Relaxed structures from a DFT study of CH4 adsorbed on Al-terminated γ-TiAl(110)

They can include metastable forms and reference structures, such as a clean host or a free molecule. Learned potentials proposed many of the starting structures, and made any amorphous part.

A slab (Al48CH4Ti36), relaxed in rev-vdW-DF2 with the first 48 atoms held:
89
Lattice="12.1905 0 0 -4.0635 11.2331 0 0 0 25" pbc="T T F"
Al 0 1.404 6
Al 4.064 1.404 6
Al 8.127 1.404 6
Al 0 4.212 6
Al 4.064 4.212 6
Al 8.127 4.212 6
Al 0 7.021 6
Al 4.064 7.021 6
Al 8.127 7.021 6
Al 0 9.829 6
Al 4.064 9.829 6
Al 8.127 9.829 6
Ti 2.032 0 7.404
Ti 6.095 0 7.404
Ti 10.159 0 7.404
Ti 2.032 2.808 7.404
Ti 6.095 2.808 7.404
Ti 10.159 2.808 7.404
Ti -2.032 5.617 7.404
Ti 2.032 5.617 7.404
Ti 6.095 5.617 7.404
Ti -2.032 8.425 7.404
Ti 2.032 8.425 7.404
Ti 6.095 8.425 7.404
Al 0 1.404 8.808
Al 4.064 1.404 8.808
Al 8.127 1.404 8.808
Al 0 4.212 8.808
Al 4.064 4.212 8.808
Al 8.127 4.212 8.808
Al 0 7.021 8.808
Al 4.064 7.021 8.808
Al 8.127 7.021 8.808
Al 0 9.829 8.808
Al 4.064 9.829 8.808
Al 8.127 9.829 8.808
Ti 2.032 0 10.212
Ti 6.095 0 10.212
Ti 10.159 0 10.212
Ti 2.032 2.808 10.212
Ti 6.095 2.808 10.212
Ti 10.159 2.808 10.212
Ti -2.032 5.617 10.212
Ti 2.032 5.617 10.212
Ti 6.095 5.617 10.212
Ti -2.032 8.425 10.212
Ti 2.032 8.425 10.212
Ti 6.095 8.425 10.212
Al 0 1.404 11.636
Al 4.064 1.404 11.634
Al 8.127 1.404 11.636
Al 0 4.213 11.636
Al 4.064 4.213 11.636
Al 8.127 4.212 11.636
Al 0 7.02 11.636
Al 4.064 7.021 11.636
Al 8.127 7.021 11.636
Al 0 9.829 11.636
Al 4.064 9.829 11.636
Al 8.127 9.829 11.636
Ti 2.032 0 13.046
Ti 6.094 0 13.049
Ti 10.159 0 13.049
Ti 2.032 2.808 13.046
Ti 6.095 2.808 13.049
Ti 10.159 2.808 13.049
Ti -2.032 5.616 13.05
Ti 2.032 5.617 13.049
Ti 6.095 5.617 13.049
Ti -2.031 8.425 13.049
Ti 2.032 8.425 13.049
Ti 6.095 8.425 13.049
Al 0.002 1.404 14.368
Al 4.062 1.404 14.365
Al 8.127 1.404 14.369
Al 0.001 4.211 14.37
Al 4.063 4.212 14.369
Al 8.127 4.212 14.37
Al 0 7.02 14.37
Al 4.063 7.021 14.37
Al 8.127 7.021 14.37
Al 0 9.83 14.369
Al 4.063 9.829 14.37
Al 8.128 9.83 14.369
H 2.196 0.413 17.427
H 2.23 2.201 17.434
C 2.605 1.298 17.93
H 3.701 1.276 17.872
H 2.298 1.299 18.983

A slab (Al48CH4Ti36), relaxed in rev-vdW-DF2 with the first 48 atoms held:
89
Lattice="12.1905 0 0 -4.0635 11.2331 0 0 0 25" pbc="T T F"
Al 0 1.404 6
Al 4.064 1.404 6
Al 8.127 1.404 6
Al 0 4.212 6
Al 4.064 4.212 6
Al 8.127 4.212 6
Al 0 7.021 6
Al 4.064 7.021 6
Al 8.127 7.021 6
Al 0 9.829 6
Al 4.064 9.829 6
Al 8.127 9.829 6
Ti 2.032 0 7.404
Ti 6.095 0 7.404
Ti 10.159 0 7.404
Ti 2.032 2.808 7.404
Ti 6.095 2.808 7.404
Ti 10.159 2.808 7.404
Ti -2.032 5.617 7.404
Ti 2.032 5.617 7.404
Ti 6.095 5.617 7.404
Ti -2.032 8.425 7.404
Ti 2.032 8.425 7.404
Ti 6.095 8.425 7.404
Al 0 1.404 8.808
Al 4.064 1.404 8.808
Al 8.127 1.404 8.808
Al 0 4.212 8.808
Al 4.064 4.212 8.808
Al 8.127 4.212 8.808
Al 0 7.021 8.808
Al 4.064 7.021 8.808
Al 8.127 7.021 8.808
Al 0 9.829 8.808
Al 4.064 9.829 8.808
Al 8.127 9.829 8.808
Ti 2.032 0 10.212
Ti 6.095 0 10.212
Ti 10.159 0 10.212
Ti 2.032 2.808 10.212
Ti 6.095 2.808 10.212
Ti 10.159 2.808 10.212
Ti -2.032 5.617 10.212
Ti 2.032 5.617 10.212
Ti 6.095 5.617 10.212
Ti -2.032 8.425 10.212
Ti 2.032 8.425 10.212
Ti 6.095 8.425 10.212
Al 0 1.405 11.636
Al 4.063 1.404 11.636
Al 8.127 1.404 11.636
Al 0 4.213 11.636
Al 4.064 4.212 11.636
Al 8.127 4.212 11.636
Al 0 7.021 11.636
Al 4.063 7.02 11.636
Al 8.127 7.02 11.636
Al 0 9.829 11.636
Al 4.063 9.829 11.635
Al 8.128 9.829 11.634
Ti 2.031 0 13.049
Ti 6.095 0 13.049
Ti 10.159 0 13.046
Ti 2.032 2.808 13.049
Ti 6.095 2.808 13.049
Ti 10.159 2.808 13.049
Ti -2.032 5.617 13.049
Ti 2.032 5.617 13.05
Ti 6.096 5.616 13.049
Ti -2.033 8.425 13.049
Ti 2.032 8.425 13.049
Ti 6.096 8.425 13.046
Al -0.001 1.403 14.369
Al 4.063 1.404 14.37
Al 8.128 1.403 14.369
Al 0 4.213 14.37
Al 4.064 4.212 14.37
Al 8.127 4.212 14.37
Al 0 7.021 14.37
Al 4.064 7.022 14.37
Al 8.126 7.022 14.369
Al 0 9.829 14.369
Al 4.065 9.829 14.368
Al 8.126 9.829 14.365
H 6.187 8.971 17.41
H 6.182 10.759 17.41
C 6.565 9.866 17.919
H 7.662 9.869 17.885
H 6.234 9.865 18.964

A slab (Al48CH4Ti36), relaxed in rev-vdW-DF2 with the first 48 atoms held:
89
Lattice="12.1905 0 0 -4.0635 11.2331 0 0 0 25" pbc="T T F"
Al 0 1.404 6
Al 4.064 1.404 6
Al 8.127 1.404 6
Al 0 4.212 6
Al 4.064 4.212 6
Al 8.127 4.212 6
Al 0 7.021 6
Al 4.064 7.021 6
Al 8.127 7.021 6
Al 0 9.829 6
Al 4.064 9.829 6
Al 8.127 9.829 6
Ti 2.032 0 7.404
Ti 6.095 0 7.404
Ti 10.159 0 7.404
Ti 2.032 2.808 7.404
Ti 6.095 2.808 7.404
Ti 10.159 2.808 7.404
Ti -2.032 5.617 7.404
Ti 2.032 5.617 7.404
Ti 6.095 5.617 7.404
Ti -2.032 8.425 7.404
Ti 2.032 8.425 7.404
Ti 6.095 8.425 7.404
Al 0 1.404 8.808
Al 4.064 1.404 8.808
Al 8.127 1.404 8.808
Al 0 4.212 8.808
Al 4.064 4.212 8.808
Al 8.127 4.212 8.808
Al 0 7.021 8.808
Al 4.064 7.021 8.808
Al 8.127 7.021 8.808
Al 0 9.829 8.808
Al 4.064 9.829 8.808
Al 8.127 9.829 8.808
Ti 2.032 0 10.212
Ti 6.095 0 10.212
Ti 10.159 0 10.212
Ti 2.032 2.808 10.212
Ti 6.095 2.808 10.212
Ti 10.159 2.808 10.212
Ti -2.032 5.617 10.212
Ti 2.032 5.617 10.212
Ti 6.095 5.617 10.212
Ti -2.032 8.425 10.212
Ti 2.032 8.425 10.212
Ti 6.095 8.425 10.212
Al 0 1.404 11.636
Al 4.064 1.404 11.636
Al 8.127 1.404 11.636
Al 0 4.212 11.636
Al 4.063 4.212 11.636
Al 8.127 4.212 11.636
Al 0 7.021 11.636
Al 4.063 7.021 11.634
Al 8.128 7.021 11.636
Al 0 9.829 11.636
Al 4.063 9.829 11.636
Al 8.127 9.829 11.636
Ti 2.032 0 13.05
Ti 6.096 0 13.049
Ti 10.159 0 13.049
Ti 2.032 2.808 13.049
Ti 6.095 2.808 13.049
Ti 10.159 2.808 13.049
Ti -2.032 5.617 13.049
Ti 2.033 5.617 13.049
Ti 6.095 5.616 13.045
Ti -2.032 8.425 13.049
Ti 2.032 8.425 13.049
Ti 6.095 8.425 13.047
Al 0 1.404 14.37
Al 4.064 1.404 14.37
Al 8.127 1.404 14.37
Al 0 4.213 14.369
Al 4.064 4.213 14.368
Al 8.127 4.213 14.369
Al 0 7.02 14.369
Al 4.065 7.02 14.366
Al 8.125 7.02 14.368
Al 0 9.829 14.37
Al 4.064 9.828 14.37
Al 8.126 9.828 14.37
H 6.042 5.676 17.382
H 5.961 7.462 17.45
H 4.53 6.483 17.902
C 5.626 6.532 17.928
H 5.967 6.509 18.97

A slab (Al48CH4Ti36), relaxed in rev-vdW-DF2 with the first 48 atoms held:
89
Lattice="12.1905 0 0 -4.0635 11.2331 0 0 0 25" pbc="T T F"
Al 0 1.404 6
Al 4.064 1.404 6
Al 8.127 1.404 6
Al 0 4.212 6
Al 4.064 4.212 6
Al 8.127 4.212 6
Al 0 7.021 6
Al 4.064 7.021 6
Al 8.127 7.021 6
Al 0 9.829 6
Al 4.064 9.829 6
Al 8.127 9.829 6
Ti 2.032 0 7.404
Ti 6.095 0 7.404
Ti 10.159 0 7.404
Ti 2.032 2.808 7.404
Ti 6.095 2.808 7.404
Ti 10.159 2.808 7.404
Ti -2.032 5.617 7.404
Ti 2.032 5.617 7.404
Ti 6.095 5.617 7.404
Ti -2.032 8.425 7.404
Ti 2.032 8.425 7.404
Ti 6.095 8.425 7.404
Al 0 1.404 8.808
Al 4.064 1.404 8.808
Al 8.127 1.404 8.808
Al 0 4.212 8.808
Al 4.064 4.212 8.808
Al 8.127 4.212 8.808
Al 0 7.021 8.808
Al 4.064 7.021 8.808
Al 8.127 7.021 8.808
Al 0 9.829 8.808
Al 4.064 9.829 8.808
Al 8.127 9.829 8.808
Ti 2.032 0 10.212
Ti 6.095 0 10.212
Ti 10.159 0 10.212
Ti 2.032 2.808 10.212
Ti 6.095 2.808 10.212
Ti 10.159 2.808 10.212
Ti -2.032 5.617 10.212
Ti 2.032 5.617 10.212
Ti 6.095 5.617 10.212
Ti -2.032 8.425 10.212
Ti 2.032 8.425 10.212
Ti 6.095 8.425 10.212
Al 0 1.404 11.636
Al 4.063 1.404 11.636
Al 8.127 1.403 11.636
Al 0 4.212 11.636
Al 4.063 4.212 11.636
Al 8.128 4.213 11.634
Al 0 7.02 11.636
Al 4.063 7.021 11.636
Al 8.127 7.021 11.636
Al 0 9.829 11.636
Al 4.064 9.829 11.636
Al 8.127 9.829 11.636
Ti 2.032 0 13.049
Ti 6.096 -0.001 13.05
Ti 10.159 0 13.049
Ti 2.032 2.808 13.049
Ti 6.096 2.808 13.045
Ti 10.158 2.808 13.049
Ti -2.032 5.616 13.049
Ti 2.032 5.616 13.049
Ti 6.095 5.616 13.047
Ti -2.032 8.425 13.05
Ti 2.032 8.424 13.05
Ti 6.095 8.425 13.05
Al 0 1.404 14.369
Al 4.064 1.405 14.369
Al 8.127 1.405 14.368
Al 0 4.212 14.369
Al 4.065 4.212 14.368
Al 8.126 4.212 14.366
Al 0 7.02 14.37
Al 4.064 7.019 14.37
Al 8.126 7.019 14.37
Al 0 9.829 14.37
Al 4.063 9.829 14.37
Al 8.127 9.829 14.37
H 6.161 2.861 17.399
H 6.253 4.646 17.445
C 6.582 3.721 17.934
H 7.678 3.665 17.909
H 6.241 3.713 18.976

A slab (Al48CH4Ti36), relaxed in rev-vdW-DF2 with the first 48 atoms held:
89
Lattice="12.1905 0 0 -4.0635 11.2331 0 0 0 25" pbc="T T F"
Al 0 1.404 6
Al 4.064 1.404 6
Al 8.127 1.404 6
Al 0 4.212 6
Al 4.064 4.212 6
Al 8.127 4.212 6
Al 0 7.021 6
Al 4.064 7.021 6
Al 8.127 7.021 6
Al 0 9.829 6
Al 4.064 9.829 6
Al 8.127 9.829 6
Ti 2.032 0 7.404
Ti 6.095 0 7.404
Ti 10.159 0 7.404
Ti 2.032 2.808 7.404
Ti 6.095 2.808 7.404
Ti 10.159 2.808 7.404
Ti -2.032 5.617 7.404
Ti 2.032 5.617 7.404
Ti 6.095 5.617 7.404
Ti -2.032 8.425 7.404
Ti 2.032 8.425 7.404
Ti 6.095 8.425 7.404
Al 0 1.404 8.808
Al 4.064 1.404 8.808
Al 8.127 1.404 8.808
Al 0 4.212 8.808
Al 4.064 4.212 8.808
Al 8.127 4.212 8.808
Al 0 7.021 8.808
Al 4.064 7.021 8.808
Al 8.127 7.021 8.808
Al 0 9.829 8.808
Al 4.064 9.829 8.808
Al 8.127 9.829 8.808
Ti 2.032 0 10.212
Ti 6.095 0 10.212
Ti 10.159 0 10.212
Ti 2.032 2.808 10.212
Ti 6.095 2.808 10.212
Ti 10.159 2.808 10.212
Ti -2.032 5.617 10.212
Ti 2.032 5.617 10.212
Ti 6.095 5.617 10.212
Ti -2.032 8.425 10.212
Ti 2.032 8.425 10.212
Ti 6.095 8.425 10.212
Al 0 1.404 11.636
Al 4.064 1.404 11.636
Al 8.127 1.404 11.636
Al 0 4.212 11.636
Al 4.064 4.212 11.636
Al 8.127 4.212 11.636
Al 0 7.02 11.636
Al 4.064 7.02 11.635
Al 8.127 7.021 11.636
Al 0 9.829 11.636
Al 4.064 9.829 11.635
Al 8.127 9.829 11.636
Ti 2.032 0 13.049
Ti 6.095 0 13.048
Ti 10.159 0 13.049
Ti 2.032 2.808 13.05
Ti 6.095 2.808 13.049
Ti 10.159 2.808 13.05
Ti -2.032 5.617 13.049
Ti 2.032 5.617 13.049
Ti 6.095 5.617 13.049
Ti -2.031 8.425 13.049
Ti 2.032 8.425 13.045
Ti 6.094 8.425 13.049
Al 0 1.404 14.37
Al 4.064 1.403 14.37
Al 8.126 1.403 14.37
Al 0 4.213 14.37
Al 4.063 4.213 14.37
Al 8.127 4.212 14.37
Al 0.001 7.021 14.368
Al 4.063 7.021 14.367
Al 8.127 7.021 14.369
Al 0.001 9.828 14.368
Al 4.063 9.829 14.366
Al 8.127 9.829 14.369
H 2.123 7.857 17.399
H 2.208 9.642 17.46
C 2.533 8.714 17.948
H 3.629 8.662 17.938
H 2.176 8.697 18.984
